Relaxed structures from a DFT study of these cases:
- solid Al(py)Br3; molecular crystal, 4 formula units per primitive cell
- gaseous Al(py)Br3; 4 formula units per primitive cell

They can include metastable forms, forms that only their symmetry keeps from distorting, and reference structures, such as a clean host or a free molecule. Many lattices were held, and may come from another functional.

The crystal (AlC5H5NBr3), relaxed in rev-vdW-DF2 with the lattice free:
{"group": "P2_1/c", "cell": {"a": 6.689, "b": 16.099, "c": 10.18, "beta": 117.0}, "sites": [["Al", "4e", 0.188, 0.1865, 0.7761], ["Br", "4e", 0.1562, 0.6873, 0.7223], ["Br", "4e", 0.1582, 0.1258, 0.5628], ["Br", "4e", 0.4633, 0.1245, 0.9823], ["C", "4e", 0.1, 0.1426, 0.1928], ["C", "4e", 0.1407, 0.0581, 0.194], ["C", "4e", 0.358, 0.0285, 0.2795], ["C", "4e", 0.4722, 0.5846, 0.1386], ["C", "4e", 0.4761, 0.1683, 0.3569], ["H", "4e", 0.0023, 0.0162, 0.1288], ["H", "4e", 0.0675, 0.6684, 0.3717], ["H", "4e", 0.2998, 0.5642, 0.0709], ["H", "4e", 0.3947, 0.5377, 0.7824], ["H", "4e", 0.3976, 0.7144, 0.0788], ["N", "4e", 0.2651, 0.197, 0.274]]}

A free molecule (1 Al, 3 Br, 5 C, 5 H and 1 N atoms), relaxed in rev-vdW-DF2:
15
pbc="F F F"
H 1.834 1.632 2.266
H 2.512 -0.641 1.423
H -0.274 2.669 1.361
H 1.064 -1.776 -0.273
H -1.611 1.392 -0.339
Br -1.826 -3.204 -0.595
Br -3.184 0.051 -2.185
Br 0.145 -1.491 -3.418
C 1.227 1.109 1.525
C 1.608 -0.151 1.062
C 0.061 1.687 1.028
C 0.814 -0.79 0.122
C -0.689 0.993 0.087
N -0.318 -0.226 -0.357
Al -1.362 -1.254 -1.707
